Relaxed structures from a DFT study of these cases:
- Mo(CO)6 adsorbed on a full inhibitor layer of trimethoxy(propyl)silane (bound by Si(nPr)(OMe)3 → SiC5H13O2* + CH2O* + ½ H2; 2.0 per nm²) on bare W(110)
- the reaction [C5H13O2Si]* + Mo(CO)6 → [C5H13O2Si]Mo(CO)5* + CO at a full inhibitor layer of trimethoxy(propyl)silane (bound by Si(nPr)(OMe)3 → SiC5H13O2* + CH2O* + ½ H2; 2.0 per nm²) on bare W(110)
- the reaction Mo(CO)6 → Mo(CO)5* + CO* at a full inhibitor layer of trimethoxy(propyl)silane (bound by Si(nPr)(OMe)3 → SiC5H13O2* + CH2O* + ½ H2; 2.0 per nm²) on bare W(110)
- Mo(CO)6 adsorbed on a full inhibitor layer of trimethoxy(propyl)silane (bound by Si(nPr)(OMe)3 → SiC5H13O2* + CH2O* + ½ H2; 2.0 per nm²), less one molecule per cell, on bare W(110)
- the reaction Mo(CO)6 → Mo(CO)5* + CO* at a full inhibitor layer of trimethoxy(propyl)silane (bound by Si(nPr)(OMe)3 → SiC5H13O2* + CH2O* + ½ H2; 2.0 per nm²), less one molecule per cell, on bare W(110)

They can include metastable forms and reference structures, such as a clean host or a free molecule. Learned potentials proposed many of the starting structures, and made any amorphous part.

A slab (C24H45MoO15Si3W84), relaxed in r2SCAN+rVV10 with the first 42 atoms held:
172
Lattice="12.9382 0 0 -5.9863 11.47 0 0 0 30" pbc="T T F"
W 3.862 0.273 6
W 11.586 0.819 6
W 6.373 1.365 6
W 1.159 1.912 6
W 8.883 2.458 6
W 3.669 3.004 6
W -1.545 3.55 6
W 6.179 4.096 6
W 0.965 4.643 6
W 8.69 5.189 6
W 3.476 5.735 6
W -1.738 6.281 6
W 5.986 6.827 6
W 0.772 7.374 6
W 8.497 7.92 6
W 3.283 8.466 6
W -1.931 9.012 6
W 5.793 9.558 6
W 0.579 10.104 6
W -4.635 10.651 6
W 3.09 11.197 6
W 0 0 8.235
W 7.724 0.546 8.235
W 2.51 1.092 8.235
W 10.235 1.639 8.235
W 5.021 2.185 8.235
W -0.193 2.731 8.235
W 7.531 3.277 8.235
W 2.317 3.823 8.235
W 10.042 4.37 8.235
W 4.828 4.916 8.235
W -0.386 5.462 8.235
W 7.338 6.008 8.235
W 2.124 6.554 8.235
W -3.09 7.101 8.235
W 4.635 7.647 8.235
W -0.579 8.193 8.235
W 7.145 8.739 8.235
W 1.931 9.285 8.235
W -3.283 9.832 8.235
W 4.441 10.378 8.235
W -0.772 10.924 8.235
W 5.996 6.825 10.447
W -4.624 10.646 10.413
W 3.881 0.273 10.471
W 11.591 0.813 10.451
W 6.366 1.372 10.482
W 1.137 1.926 10.458
W 8.866 2.467 10.471
W 3.659 2.999 10.487
W -1.559 3.527 10.492
W 6.166 4.1 10.494
W 0.975 4.64 10.486
W 8.696 5.186 10.495
W 3.488 5.735 10.491
W -1.732 6.272 10.465
W 0.807 7.373 10.456
W 8.502 7.909 10.478
W 3.278 8.466 10.496
W -1.93 9.005 10.463
W 5.776 9.56 10.468
W 0.576 10.111 10.47
W 3.082 11.196 10.491
W 7.711 0.53 12.617
W 2.461 1.116 12.637
W 4.814 4.934 12.613
W -0.389 5.431 12.602
W -0.54 8.135 12.583
W 7.187 8.744 12.618
W -3.307 9.859 12.634
W -0.796 10.922 12.645
W -5.942 11.411 12.578
W 10.191 1.617 12.701
W -0.222 2.73 12.673
W 7.48 3.279 12.67
W 2.301 3.813 12.697
W 10.085 4.411 12.659
W 7.331 6.029 12.702
W 2.118 6.522 12.741
W -3.044 7.177 12.72
W 4.585 7.688 12.698
W 1.928 9.325 12.691
W 4.493 10.405 12.696
W 4.995 2.161 12.753
O 11.618 1.785 14.317
C -1.961 8.57 14.332
O -2.03 10.01 14.27
C 11.7 0.348 14.36
O 8.582 6.553 14.375
C 7.461 7.382 14.46
H 12.786 0.107 14.622
H -0.846 8.36 14.554
H 7.746 8.476 14.611
Si 9.199 2.628 14.825
O 2.264 9.272 14.828
Si 3.073 1.932 14.94
O 7.595 3.217 14.889
O 9.986 4.154 14.889
H 2.142 4.304 14.931
Si 3.433 7.965 14.919
O 4.831 2.059 14.955
O 2.228 6.69 14.971
H -4.198 10.999 15.109
H -2.464 8.204 15.234
H 5.159 11.415 15.211
H 6.612 1.124 15.304
H 6.793 7.077 15.261
H 6.284 4.713 15.358
H 0.295 7.306 15.387
H 0.429 9.836 15.566
H 5.171 0.144 15.685
C 5.61 1.142 15.725
C 2.567 3.601 15.688
H -1.028 4.085 15.658
H -1.845 5.673 15.669
C 7.127 4.204 15.827
C -1.979 4.602 15.828
H 4.074 5.123 15.804
C 1.078 6.681 15.814
H 0.714 5.656 15.886
C 1.476 9.854 15.867
H 7.919 4.924 16.037
H 6.266 9.322 15.952
H 1.786 10.892 16.01
C -3.984 11.177 16.164
H 9.478 0.685 16.267
O 2.829 0.875 16.314
H 1.696 3.381 16.321
C 9.574 1.76 16.465
C 3.666 4.347 16.464
H -3.461 10.309 16.569
H 10.641 1.915 16.666
H 4.501 3.674 16.663
H 6.802 3.705 16.739
C 3.933 8.213 16.749
H -4.923 11.328 16.705
H 5.639 1.483 16.762
H 10.608 4.415 16.846
H 5.683 6.925 16.781
H 1.33 7.049 16.809
H 1.604 9.311 16.8
C 6.312 8.995 16.995
H 3.777 9.281 16.956
C 5.334 7.854 17.246
H 7.342 8.719 17.227
H 3.184 7.691 17.354
H 7.7 1.906 17.537
H 6.048 9.853 17.621
C 8.763 2.086 17.721
H 2.368 5.621 17.667
C 3.223 4.961 17.785
C -2.229 7.806 17.807
H 8.847 3.149 17.971
O -1.336 7.18 18.092
H 4.035 5.528 18.245
H 5.304 7.648 18.321
O -0.306 10.318 18.4
H 2.929 4.19 18.495
C -1.186 11.053 18.499
H 9.094 0.18 18.696
Mo 3.26 0.883 18.723
C 4.664 2.354 18.823
C 9.21 1.247 18.912
C 1.607 2.099 18.872
O 0.642 2.71 18.958
H 10.262 1.425 19.144
O 5.518 3.081 19.081
C -3.945 10.773 19.156
O -4.561 9.901 19.573
H 8.623 1.473 19.804
C 3.514 0.887 20.656
O 3.669 0.893 21.798

A slab (C23H45MoO14Si3W84), relaxed in r2SCAN+rVV10 with the first 42 atoms held:
170
Lattice="12.9382 0 0 -5.9863 11.47 0 0 0 30" pbc="T T F"
W 3.862 0.273 6
W 11.586 0.819 6
W 6.373 1.365 6
W 1.159 1.912 6
W 8.883 2.458 6
W 3.669 3.004 6
W -1.545 3.55 6
W 6.179 4.096 6
W 0.965 4.643 6
W 8.69 5.189 6
W 3.476 5.735 6
W -1.738 6.281 6
W 5.986 6.827 6
W 0.772 7.374 6
W 8.497 7.92 6
W 3.283 8.466 6
W -1.931 9.012 6
W 5.793 9.558 6
W 0.579 10.104 6
W -4.635 10.651 6
W 3.09 11.197 6
W 0 0 8.235
W 7.724 0.546 8.235
W 2.51 1.092 8.235
W 10.235 1.639 8.235
W 5.021 2.185 8.235
W -0.193 2.731 8.235
W 7.531 3.277 8.235
W 2.317 3.823 8.235
W 10.042 4.37 8.235
W 4.828 4.916 8.235
W -0.386 5.462 8.235
W 7.338 6.008 8.235
W 2.124 6.554 8.235
W -3.09 7.101 8.235
W 4.635 7.647 8.235
W -0.579 8.193 8.235
W 7.145 8.739 8.235
W 1.931 9.285 8.235
W -3.283 9.832 8.235
W 4.441 10.378 8.235
W -0.772 10.924 8.235
W 5.997 6.825 10.446
W -4.624 10.646 10.413
W 3.881 0.273 10.471
W 11.59 0.813 10.451
W 6.365 1.372 10.481
W 1.136 1.926 10.458
W 8.866 2.467 10.471
W 3.659 3 10.487
W -1.559 3.527 10.492
W 6.166 4.1 10.494
W 0.975 4.64 10.486
W 8.696 5.186 10.496
W 3.488 5.734 10.491
W -1.732 6.272 10.465
W 0.807 7.373 10.456
W 8.502 7.909 10.479
W 3.278 8.466 10.496
W -1.93 9.005 10.464
W 5.776 9.561 10.468
W 0.575 10.111 10.47
W 3.082 11.197 10.491
W 7.71 0.53 12.617
W 2.46 1.115 12.637
W 4.814 4.933 12.613
W -0.389 5.431 12.602
W -0.54 8.134 12.583
W 7.187 8.745 12.617
W -3.308 9.859 12.635
W -0.796 10.921 12.645
W -5.943 11.411 12.579
W 10.19 1.618 12.702
W -0.222 2.73 12.673
W 7.48 3.279 12.67
W 2.302 3.813 12.696
W 10.085 4.412 12.661
W 7.332 6.028 12.701
W 2.118 6.521 12.741
W -3.043 7.177 12.723
W 4.585 7.688 12.697
W 1.928 9.325 12.69
W 4.493 10.406 12.697
W 4.995 2.161 12.752
O 11.618 1.786 14.317
C -1.958 8.565 14.336
O -2.029 10.007 14.27
C 11.7 0.349 14.361
O 8.578 6.554 14.375
C 7.456 7.383 14.459
H 12.785 0.108 14.624
H -0.841 8.359 14.551
H 7.741 8.477 14.61
Si 9.2 2.63 14.826
O 2.268 9.273 14.827
Si 3.069 1.931 14.94
O 7.593 3.215 14.889
O 9.984 4.158 14.891
H 2.145 4.302 14.938
Si 3.435 7.965 14.919
O 4.828 2.054 14.955
O 2.23 6.689 14.97
H -4.2 10.996 15.103
H -2.447 8.203 15.248
H 5.157 11.417 15.212
H 6.61 1.121 15.304
H 6.787 7.077 15.258
H 6.282 4.712 15.35
H 0.308 7.329 15.403
H -1.027 4.131 15.648
H 0.434 9.841 15.56
H 5.171 0.13 15.663
C 5.605 1.13 15.719
C 2.569 3.599 15.693
H -1.896 5.691 15.718
C 7.122 4.202 15.824
C -1.993 4.611 15.84
H 4.079 5.119 15.806
C 1.08 6.679 15.812
H 0.699 5.659 15.856
H 6.26 9.323 15.949
C 1.479 9.856 15.865
H 7.914 4.921 16.037
H 1.794 10.892 16.012
C -3.983 11.169 16.159
H 9.477 0.689 16.27
O 2.817 0.874 16.314
H 1.7 3.381 16.329
C 9.573 1.764 16.467
C 3.674 4.342 16.466
H -3.448 10.304 16.554
H 10.639 1.918 16.67
H 4.508 3.668 16.659
H 6.791 3.704 16.734
H -4.92 11.304 16.706
H 5.627 1.456 16.761
H 5.685 6.927 16.787
H 1.339 7.016 16.816
C 3.931 8.21 16.751
H 1.601 9.309 16.797
H 10.606 4.379 16.852
C 6.306 9 16.993
H 3.77 9.275 16.96
C 5.333 7.856 17.249
H 7.337 8.727 17.227
H 3.184 7.682 17.353
H 7.696 1.908 17.531
H 6.04 9.858 17.617
C 8.756 2.094 17.719
H 2.38 5.609 17.68
C 3.239 4.953 17.791
H 8.835 3.158 17.963
H 4.053 5.523 18.244
H 5.303 7.654 18.324
O -0.447 10.173 18.322
H 2.955 4.18 18.503
C -1.266 10.968 18.455
H 9.098 0.195 18.705
Mo 3.246 0.871 18.72
C 4.678 2.316 18.814
C 9.201 1.264 18.917
C 1.617 2.111 18.892
O 0.657 2.73 18.99
O 5.538 3.036 19.07
H 10.25 1.454 19.158
C -3.991 10.793 19.164
O -4.622 9.931 19.583
H 8.604 1.489 19.802
C 3.533 0.864 20.648
O 3.714 0.86 21.786

A slab (C18H30MoO12Si2W84), relaxed in r2SCAN+rVV10 with the first 42 atoms held:
147
Lattice="12.9382 0 0 -5.9863 11.47 0 0 0 27.5" pbc="T T F"
W 3.862 0.273 6
W 11.586 0.819 6
W 6.373 1.365 6
W 1.159 1.912 6
W 8.883 2.458 6
W 3.669 3.004 6
W -1.545 3.55 6
W 6.179 4.096 6
W 0.965 4.643 6
W 8.69 5.189 6
W 3.476 5.735 6
W -1.738 6.281 6
W 5.986 6.827 6
W 0.772 7.374 6
W 8.497 7.92 6
W 3.283 8.466 6
W -1.931 9.012 6
W 5.793 9.558 6
W 0.579 10.104 6
W -4.635 10.651 6
W 3.09 11.197 6
W 0 0 8.235
W 7.724 0.546 8.235
W 2.51 1.092 8.235
W 10.235 1.639 8.235
W 5.021 2.185 8.235
W -0.193 2.731 8.235
W 7.531 3.277 8.235
W 2.317 3.823 8.235
W 10.042 4.37 8.235
W 4.828 4.916 8.235
W -0.386 5.462 8.235
W 7.338 6.008 8.235
W 2.124 6.554 8.235
W -3.09 7.101 8.235
W 4.635 7.647 8.235
W -0.579 8.193 8.235
W 7.145 8.739 8.235
W 1.931 9.285 8.235
W -3.283 9.832 8.235
W 4.441 10.378 8.235
W -0.772 10.924 8.235
W 8.88 2.465 10.448
W 3.703 2.976 10.429
W 6.16 4.124 10.445
W -1.789 6.299 10.439
W 5.985 6.83 10.436
W -4.628 10.65 10.437
W 3.879 0.257 10.472
W 11.637 0.824 10.456
W 6.397 1.351 10.484
W 1.172 1.915 10.505
W -1.564 3.55 10.522
W 0.951 4.647 10.468
W 8.673 5.204 10.469
W 3.461 5.719 10.51
W 0.785 7.357 10.486
W 8.48 7.922 10.487
W 3.255 8.452 10.479
W -1.939 9.005 10.467
W 5.79 9.571 10.474
W 0.579 10.11 10.481
W 3.095 11.202 10.493
W 2.503 1.033 12.645
W 5.046 2.109 12.638
W 7.493 3.338 12.605
W 4.874 4.956 12.641
W 4.559 7.639 12.647
W -0.57 8.164 12.609
W 7.169 8.779 12.627
W 4.444 10.322 12.603
W 7.718 0.549 12.689
W 10.373 1.535 12.671
W 2.553 3.749 12.679
W 9.941 4.377 12.678
W -0.613 5.53 12.663
W 7.334 6.026 12.718
W -3.105 7.179 12.735
W 1.918 9.331 12.702
W -3.298 9.824 12.65
W -0.778 10.923 12.67
W -0.041 2.849 12.752
W 2.076 6.452 12.819
W -5.97 11.464 12.751
C 0.961 4.734 13.67
C 9.09 2.668 13.918
C 11.951 1.388 14.152
O 7.865 2.105 14.272
O -2.031 10.058 14.297
O 1.214 3.659 14.431
O 8.481 6.604 14.396
C -1.981 8.618 14.363
C 7.351 7.421 14.481
H -0.871 8.353 14.582
H 7.622 8.522 14.636
O 12.629 0.386 14.718
O 5.086 2.172 14.825
Si 3.495 2.792 14.845
O 2.33 9.295 14.832
O 2.615 1.328 14.898
Si 3.509 8.01 14.869
Mo 10.914 3.124 15.007
O 2.375 6.727 15.061
H 6.682 7.106 15.28
H -2.487 8.244 15.255
H 5.11 0.234 15.571
H 4.517 5.378 15.647
H 5.765 9.706 15.568
H -4.172 11.077 15.676
C 5.517 1.218 15.811
H 6.601 1.21 15.809
C -2.29 4.975 15.752
H 0.686 10.052 15.799
H 2.119 11.118 15.762
H 0.656 7.557 15.901
C 1.774 10.088 15.878
C 2.231 0.542 16.043
H 0.782 5.79 15.964
H 6.358 3.784 16.141
C 1.342 6.72 16.052
O -2.321 5.998 16.293
H 4.399 10.507 16.279
C 9.819 2.247 16.393
C -0.567 3.103 16.408
C 5.111 9.691 16.446
C 3.427 3.704 16.478
C 4.38 8.345 16.509
H 1.477 1.079 16.614
H 2.428 4.129 16.575
C 4.486 4.815 16.592
H 3.106 0.338 16.661
H 5.102 7.544 16.697
H 5.163 1.542 16.791
H 2.094 9.705 16.848
C 5.899 4.364 16.943
H 1.799 6.783 17.042
O 9.124 1.716 17.148
H 6.543 5.23 17.121
H 3.528 2.995 17.309
O 0.162 3.055 17.298
H 4.145 5.53 17.348
H 3.685 8.318 17.359
H 6.44 10.965 17.582
C 5.938 10.001 17.686
H 6.7 9.234 17.849
H 5.911 3.76 17.855
H 5.312 10.041 18.581

A slab (C18H30MoO12Si2W84), relaxed in r2SCAN+rVV10 with the first 42 atoms held:
147
Lattice="12.9382 0 0 -5.9863 11.47 0 0 0 27.5" pbc="T T F"
W 3.862 0.273 6
W 11.586 0.819 6
W 6.373 1.365 6
W 1.159 1.912 6
W 8.883 2.458 6
W 3.669 3.004 6
W -1.545 3.55 6
W 6.179 4.096 6
W 0.965 4.643 6
W 8.69 5.189 6
W 3.476 5.735 6
W -1.738 6.281 6
W 5.986 6.827 6
W 0.772 7.374 6
W 8.497 7.92 6
W 3.283 8.466 6
W -1.931 9.012 6
W 5.793 9.558 6
W 0.579 10.104 6
W -4.635 10.651 6
W 3.09 11.197 6
W 0 0 8.235
W 7.724 0.546 8.235
W 2.51 1.092 8.235
W 10.235 1.639 8.235
W 5.021 2.185 8.235
W -0.193 2.731 8.235
W 7.531 3.277 8.235
W 2.317 3.823 8.235
W 10.042 4.37 8.235
W 4.828 4.916 8.235
W -0.386 5.462 8.235
W 7.338 6.008 8.235
W 2.124 6.554 8.235
W -3.09 7.101 8.235
W 4.635 7.647 8.235
W -0.579 8.193 8.235
W 7.145 8.739 8.235
W 1.931 9.285 8.235
W -3.283 9.832 8.235
W 4.441 10.378 8.235
W -0.772 10.924 8.235
W 11.613 0.806 10.429
W 8.861 2.474 10.444
W 6.001 6.823 10.438
W -4.616 10.647 10.414
W 3.87 0.274 10.481
W 6.369 1.362 10.49
W 1.156 1.92 10.476
W 3.659 2.994 10.47
W -1.548 3.518 10.49
W 6.152 4.115 10.459
W 0.951 4.659 10.476
W 8.684 5.195 10.484
W 3.474 5.739 10.486
W -1.745 6.26 10.497
W 0.805 7.379 10.468
W 8.507 7.906 10.478
W 3.273 8.474 10.493
W -1.93 9.003 10.465
W 5.786 9.559 10.471
W 0.578 10.123 10.487
W 3.083 11.189 10.492
W 10.2 1.599 12.592
W 7.51 3.319 12.624
W 4.819 4.933 12.614
W -0.347 5.437 12.624
W -0.538 8.166 12.582
W 7.186 8.729 12.572
W -3.302 9.847 12.633
W -5.959 11.462 12.596
W 7.65 0.566 12.713
W 2.452 1.079 12.674
W 4.977 2.168 12.677
W 2.298 3.821 12.677
W 7.348 5.973 12.721
W -3.087 7.186 12.732
W 4.601 7.676 12.654
W 1.956 9.366 12.718
W 4.497 10.347 12.709
W -0.792 10.938 12.668
W -0.205 2.697 12.756
W 10.054 4.39 12.77
W 2.135 6.516 12.764
C 11.769 1.14 14.049
C 8.981 2.456 14.028
C -1.983 8.619 14.343
O -2.052 10.056 14.279
O 5.793 11.243 14.318
O 7.714 2.092 14.37
C -2.16 5.369 14.355
O 8.405 6.646 14.406
C 7.286 7.472 14.451
H -0.876 8.363 14.566
H 7.575 8.571 14.599
O 4.798 2.305 14.844
Si 3.116 2.769 14.818
O 2.557 1.115 14.87
Si 3.49 7.902 14.868
O 2.395 9.254 14.865
O 2.299 6.655 14.951
Mo 10.809 2.683 15.188
H 6.599 7.182 15.244
H -2.486 8.25 15.237
O -1.82 5.968 15.328
H -4.589 11.015 15.485
H 4.864 0.371 15.612
H 0.627 5.737 15.688
C 1.667 0.541 15.834
C 5.244 1.366 15.847
H 0.612 7.505 15.827
H 2.292 11.084 15.81
H 0.762 1.145 15.935
H 6.329 1.383 15.854
C 1.235 6.61 15.904
H 5.87 9.284 15.864
H 0.805 10.099 15.859
C 1.894 10.072 15.927
H 4.05 5.232 16.227
C 9.359 3.582 16.268
C -0.845 3.545 16.465
C 4.334 7.926 16.545
C 10.617 1.347 16.589
C 2.906 3.453 16.556
H 1.952 3.976 16.627
H 4.931 7.009 16.603
C 5.235 9.142 16.743
H 2.185 0.469 16.793
H 4.864 1.685 16.819
H 5.015 3.912 16.825
H 4.625 10.042 16.794
O 8.467 3.98 16.87
C 4.044 4.402 16.939
H 1.659 6.529 16.907
H 2.207 9.662 16.888
H 2.845 2.625 17.274
O -0.236 4.04 17.311
H 3.607 7.849 17.364
O 10.458 0.642 17.495
H 6.769 8.182 17.939
C 6.1 9.046 17.992
H 6.71 9.943 18.119
C 3.909 4.923 18.365
H 2.96 5.445 18.51
H 4.718 5.611 18.62
H 5.485 8.934 18.888
H 3.936 4.097 19.079

A slab (C18H30MoO12Si2W84), relaxed in r2SCAN+rVV10 with the first 42 atoms held:
147
Lattice="12.9382 0 0 -5.9863 11.47 0 0 0 27.5" pbc="T T F"
W 3.862 0.273 6
W 11.586 0.819 6
W 6.373 1.365 6
W 1.159 1.912 6
W 8.883 2.458 6
W 3.669 3.004 6
W -1.545 3.55 6
W 6.179 4.096 6
W 0.965 4.643 6
W 8.69 5.189 6
W 3.476 5.735 6
W -1.738 6.281 6
W 5.986 6.827 6
W 0.772 7.374 6
W 8.497 7.92 6
W 3.283 8.466 6
W -1.931 9.012 6
W 5.793 9.558 6
W 0.579 10.104 6
W -4.635 10.651 6
W 3.09 11.197 6
W 0 0 8.235
W 7.724 0.546 8.235
W 2.51 1.092 8.235
W 10.235 1.639 8.235
W 5.021 2.185 8.235
W -0.193 2.731 8.235
W 7.531 3.277 8.235
W 2.317 3.823 8.235
W 10.042 4.37 8.235
W 4.828 4.916 8.235
W -0.386 5.462 8.235
W 7.338 6.008 8.235
W 2.124 6.554 8.235
W -3.09 7.101 8.235
W 4.635 7.647 8.235
W -0.579 8.193 8.235
W 7.145 8.739 8.235
W 1.931 9.285 8.235
W -3.283 9.832 8.235
W 4.441 10.378 8.235
W -0.772 10.924 8.235
W 6.004 6.816 10.442
W 3.865 0.279 10.495
W 11.577 0.816 10.468
W 6.378 1.366 10.48
W 1.155 1.928 10.472
W 8.883 2.448 10.459
W 3.678 2.994 10.481
W -1.545 3.546 10.471
W 6.182 4.1 10.494
W 0.964 4.664 10.456
W 8.7 5.188 10.489
W 3.487 5.727 10.486
W -1.738 6.294 10.463
W 0.801 7.373 10.454
W 8.494 7.91 10.491
W 3.267 8.456 10.476
W -1.942 9.008 10.474
W 5.783 9.555 10.466
W 0.56 10.107 10.471
W -4.647 10.658 10.456
W 3.082 11.184 10.473
W 7.725 0.546 12.6
W 10.243 1.609 12.631
W -0.197 2.722 12.631
W 10.099 4.348 12.571
W 4.821 4.937 12.647
W -0.369 5.436 12.608
W 4.594 7.662 12.64
W -0.553 8.134 12.598
W 4.464 10.385 12.633
W 6.938 11.462 12.609
W 2.443 1.091 12.702
W 5.03 2.168 12.709
W 7.565 3.265 12.686
W 2.339 3.824 12.692
W 7.341 6.019 12.722
W 2.12 6.515 12.745
W -3.05 7.154 12.742
W 7.174 8.756 12.653
W 1.913 9.315 12.681
W -3.326 9.83 12.656
W -0.795 10.93 12.663
O -2.052 10.024 14.285
O 8.547 6.501 14.411
C -1.953 8.579 14.356
C 7.423 7.34 14.514
H -0.84 8.372 14.585
H 7.709 8.427 14.683
Si 3.111 2.77 14.839
Si 3.473 7.959 14.829
O 2.337 9.288 14.818
O 2.553 1.098 14.9
O 4.801 2.32 14.882
O 7.719 3.47 14.937
O 2.282 6.703 14.949
H 6.746 7.017 15.308
H -2.454 8.206 15.253
H -4.686 11.061 15.482
H 0.579 1.216 15.554
H 6.386 1.257 15.611
H 4.825 0.393 15.666
C 1.491 0.636 15.736
H 0.658 5.723 15.697
H 0.521 7.494 15.719
H 2.176 11.112 15.749
C 5.319 1.357 15.811
H 5.822 9.451 15.804
H 0.702 10.107 15.752
C 1.199 6.653 15.874
C 1.79 10.091 15.857
C 8.216 3.604 15.971
H 3.421 5.37 16.314
H 5.535 4.098 16.474
O -1.82 6.007 16.502
C 4.282 8.123 16.527
H 4.466 10.282 16.498
C 2.772 3.343 16.615
C 5.111 9.407 16.638
O 11.211 1.388 16.723
H 1.688 3.508 16.67
H 4.93 7.251 16.669
H 1.788 0.718 16.784
H 5.157 1.714 16.829
H 2.071 9.688 16.831
C -2.473 5.16 16.901
H 1.591 6.672 16.893
C 10.493 2.217 17.036
C 3.513 4.6 17.08
H 2.985 2.513 17.302
H 3.541 8.075 17.337
C 4.992 4.392 17.374
Mo 9.252 3.713 17.719
H 5.435 5.317 17.746
H 3.029 4.991 17.982
C 5.858 9.531 17.959
H 6.445 10.452 17.998
H 5.148 3.625 18.138
H 6.539 8.688 18.102
C 7.974 2.321 18.521
C 8.141 5.263 18.477
H 5.165 9.539 18.805
O 7.249 1.544 18.942
O 7.593 6.159 18.925
C 10.387 3.731 19.434
O -1.904 3.728 20.375

A slab (C18H30MoO12Si2W84), relaxed in r2SCAN+rVV10 with the first 42 atoms held:
147
Lattice="12.9382 0 0 -5.9863 11.47 0 0 0 27.5" pbc="T T F"
W 3.862 0.273 6
W 11.586 0.819 6
W 6.373 1.365 6
W 1.159 1.912 6
W 8.883 2.458 6
W 3.669 3.004 6
W -1.545 3.55 6
W 6.179 4.096 6
W 0.965 4.643 6
W 8.69 5.189 6
W 3.476 5.735 6
W -1.738 6.281 6
W 5.986 6.827 6
W 0.772 7.374 6
W 8.497 7.92 6
W 3.283 8.466 6
W -1.931 9.012 6
W 5.793 9.558 6
W 0.579 10.104 6
W -4.635 10.651 6
W 3.09 11.197 6
W 0 0 8.235
W 7.724 0.546 8.235
W 2.51 1.092 8.235
W 10.235 1.639 8.235
W 5.021 2.185 8.235
W -0.193 2.731 8.235
W 7.531 3.277 8.235
W 2.317 3.823 8.235
W 10.042 4.37 8.235
W 4.828 4.916 8.235
W -0.386 5.462 8.235
W 7.338 6.008 8.235
W 2.124 6.554 8.235
W -3.09 7.101 8.235
W 4.635 7.647 8.235
W -0.579 8.193 8.235
W 7.145 8.739 8.235
W 1.931 9.285 8.235
W -3.283 9.832 8.235
W 4.441 10.378 8.235
W -0.772 10.924 8.235
W 6.004 6.817 10.442
W 3.865 0.279 10.495
W 11.577 0.816 10.468
W 6.378 1.366 10.48
W 1.155 1.928 10.472
W 8.883 2.448 10.459
W 3.678 2.994 10.481
W -1.545 3.546 10.471
W 6.182 4.1 10.495
W 0.963 4.664 10.456
W 8.7 5.188 10.489
W 3.487 5.727 10.486
W -1.738 6.294 10.463
W 0.801 7.373 10.454
W 8.494 7.91 10.491
W 3.267 8.456 10.476
W -1.942 9.008 10.475
W 5.783 9.555 10.466
W 0.56 10.107 10.471
W -4.647 10.658 10.456
W 3.082 11.184 10.474
W 7.725 0.546 12.601
W 10.243 1.609 12.631
W -0.197 2.721 12.631
W 10.099 4.347 12.571
W 4.822 4.937 12.647
W -0.369 5.435 12.608
W 4.595 7.662 12.639
W -0.553 8.134 12.598
W 4.464 10.385 12.634
W 6.938 11.462 12.609
W 2.443 1.09 12.702
W 5.029 2.168 12.71
W 7.565 3.265 12.687
W 2.339 3.823 12.691
W 7.341 6.019 12.722
W 2.121 6.514 12.746
W -3.05 7.154 12.742
W 7.175 8.756 12.653
W 1.913 9.315 12.681
W -3.326 9.83 12.656
W -0.794 10.93 12.664
O -2.052 10.025 14.286
O 8.547 6.501 14.411
C -1.953 8.58 14.357
C 7.422 7.34 14.513
H -0.84 8.373 14.586
H 7.709 8.428 14.682
Si 3.107 2.769 14.838
Si 3.476 7.959 14.83
O 2.341 9.289 14.817
O 2.553 1.097 14.899
O 4.799 2.324 14.885
O 7.719 3.474 14.938
O 2.285 6.704 14.949
H 6.746 7.018 15.307
H -2.454 8.206 15.253
H 0.574 1.178 15.544
H -4.652 11.04 15.498
H 4.834 0.388 15.649
H 6.384 1.274 15.634
C 1.499 0.622 15.738
H 0.666 5.719 15.702
H 0.521 7.49 15.718
H 2.169 11.113 15.748
C 5.312 1.357 15.813
H 5.826 9.451 15.804
H 0.701 10.099 15.753
C 1.204 6.653 15.875
C 1.789 10.09 15.856
C 8.217 3.612 15.972
H 3.461 5.359 16.29
O -1.811 6.01 16.505
C 4.285 8.127 16.527
H 4.467 10.285 16.484
C 2.758 3.351 16.608
H 1.676 3.529 16.648
H 5.543 4.05 16.551
C 5.112 9.412 16.634
O 11.206 1.398 16.745
H 4.934 7.255 16.673
H 1.789 0.726 16.786
H 5.125 1.7 16.832
H 2.074 9.69 16.831
C -2.47 5.169 16.906
H 1.596 6.677 16.894
C 10.488 2.228 17.058
C 3.511 4.602 17.073
H 2.953 2.524 17.305
H 3.543 8.08 17.337
C 4.972 4.368 17.425
Mo 9.246 3.73 17.723
H 5.42 5.289 17.801
H 3.005 5.022 17.95
C 5.851 9.547 17.958
H 6.438 10.468 17.992
H 6.531 8.706 18.112
H 5.083 3.608 18.205
C 7.957 2.351 18.532
C 8.141 5.29 18.469
H 5.154 9.562 18.801
O 7.594 6.194 18.903
O 7.228 1.578 18.953
C 10.375 3.744 19.442
O -1.924 3.743 20.389
